Relaxed surfaces of Sn3F8Br4 (P21/c)

Miller indices refer to the conventional cell with roughly a = 7.7 Å, b = 5.8 Å, c = 17.3 Å, beta = 110.4°. A slab's termination, or an adsorbate's site, needn't be the most stable one. Unless it was free, the lattice is the bulk crystal's, which may come from another functional.

A (100) slab (16 Br, 32 F and 12 Sn atoms), relaxed in r2SCAN+rVV10:
60
Lattice="5.718 0 0 0 17.3021 0 0 0 26.6759" pbc="T T F"
Br 0.016 5.694 7.233
Br 2.843 14.345 7.233
Br 2.937 2.316 7.571
Br 5.64 10.967 7.571
F 0.107 0.293 8.09
F 2.752 8.944 8.09
F 1.765 6.867 9.638
F 4.56 7.482 9.603
F 1.094 15.518 9.638
F 4.017 16.133 9.603
F 1.124 3.937 9.699
F 3.993 4.515 9.68
Sn 5.715 5.703 9.662
F 1.735 12.588 9.699
F 4.584 13.166 9.68
Sn 2.862 14.354 9.662
Sn 2.861 8.566 9.933
Sn 5.716 17.217 9.933
Sn 2.852 2.771 9.952
Sn 0.007 11.422 9.952
F 4.596 1.596 10.231
F 3.981 10.247 10.231
F 1.689 1.017 10.251
F 1.17 9.668 10.251
F 2.952 8.173 11.777
F 5.625 16.824 11.777
Br 5.706 5.833 12.088
Br 2.872 14.484 12.088
Br 2.792 3.157 12.344
Br 0.067 11.808 12.344
Br 2.926 0.047 14.332
Br 5.651 8.698 14.332
Br 2.847 6.022 14.588
Br 0.012 14.673 14.588
F 0.093 3.681 14.899
F 2.766 12.332 14.899
F 1.122 1.608 16.445
F 4.029 2.187 16.425
F 1.737 10.259 16.445
F 4.548 10.838 16.425
Sn 2.866 0.433 16.724
Sn 0.002 3.289 16.743
Sn 5.711 9.084 16.724
Sn 2.857 11.94 16.743
F 4.624 4.987 17.038
Sn 2.856 6.151 17.014
F 1.134 7.34 16.996
F 3.983 7.918 16.977
F 3.953 13.639 17.038
Sn 0.003 14.802 17.014
F 1.725 15.991 16.996
F 4.594 16.569 16.977
F 1.701 4.372 17.073
F 1.158 13.023 17.073
F 5.611 2.91 18.586
F 2.966 11.561 18.586
Br 2.781 0.888 19.105
Br 0.078 9.539 19.105
Br 2.875 6.161 19.443
Br 5.702 14.812 19.443

A (100) slab (24 Br, 48 F and 18 Sn atoms), relaxed in r2SCAN+rVV10 with the first 30 atoms held:
90
Lattice="5.718 0 0 0 17.3021 0 0 0 33.8861" pbc="T T F"
Br 2.903 0.104 14.35
Br 5.674 8.755 14.35
Br 2.929 5.786 14.661
Br 5.648 14.437 14.661
F 0.124 3.636 15.087
F 2.735 12.287 15.087
F 1.047 1.462 16.601
F 3.959 2.188 16.584
F 1.812 10.113 16.601
F 4.618 10.839 16.584
Sn 2.874 0.338 16.789
Sn 5.703 8.989 16.789
Sn 0 3.203 16.943
F 1.021 7.137 16.942
F 3.88 7.92 16.944
Sn 2.859 11.854 16.943
F 1.838 15.788 16.942
F 4.697 16.571 16.944
Sn 2.844 6.069 17.097
Sn 0.015 14.72 17.097
F 1.759 4.218 17.302
F 4.671 4.945 17.286
F 1.1 12.869 17.302
F 3.906 13.596 17.286
F 5.594 2.77 18.799
F 2.983 11.421 18.799
Br 2.789 0.62 19.225
Br 0.07 9.271 19.225
Br 2.815 6.303 19.536
Br 0.044 14.954 19.536
Br 0.024 5.73 7.256
Br 2.835 14.381 7.256
Br 2.924 2.363 7.532
Br 5.653 11.014 7.532
F 0.097 0.236 8.068
F 2.762 8.887 8.068
F 4.572 7.493 9.642
F 4.005 16.144 9.642
F 1.118 3.938 9.703
F 3.989 4.529 9.683
Sn 0 5.709 9.685
F 1.778 6.856 9.679
F 1.741 12.589 9.703
F 4.588 13.18 9.683
Sn 2.859 14.36 9.685
F 1.081 15.507 9.679
Sn 2.854 2.778 9.92
Sn 2.861 8.571 9.923
Sn 0.005 11.429 9.92
Sn 5.716 17.222 9.923
F 1.702 1.013 10.193
F 4.612 1.62 10.167
F 1.157 9.664 10.193
F 3.965 10.271 10.167
F 2.948 8.242 11.779
F 5.629 16.893 11.779
Br 5.706 5.817 12.113
Br 2.871 14.468 12.113
Br 2.799 3.111 12.321
Br 0.06 11.762 12.321
Br 2.919 3.295 21.565
Br 5.658 11.947 21.565
Br 0.012 0.589 21.773
Br 2.847 9.24 21.773
F 0.089 6.815 22.107
F 2.77 15.466 22.107
F 1.106 4.786 23.719
F 4.016 5.394 23.693
F 1.753 13.437 23.719
F 4.561 14.045 23.693
Sn 2.864 3.629 23.966
Sn 0.002 6.487 23.963
Sn 5.713 12.28 23.966
Sn 2.857 15.138 23.963
Sn 0 0.697 24.201
F 1.729 1.877 24.204
F 4.6 2.468 24.183
F 1.713 7.565 24.244
F 4.637 8.202 24.207
Sn 2.859 9.348 24.201
F 1.13 10.529 24.204
F 3.977 11.119 24.183
F 1.146 16.216 24.244
F 3.94 16.853 24.207
F 5.621 6.17 25.818
F 2.956 14.821 25.818
Br 2.794 4.043 26.354
Br 0.065 12.694 26.354
Br 5.694 0.676 26.63
Br 2.883 9.327 26.63
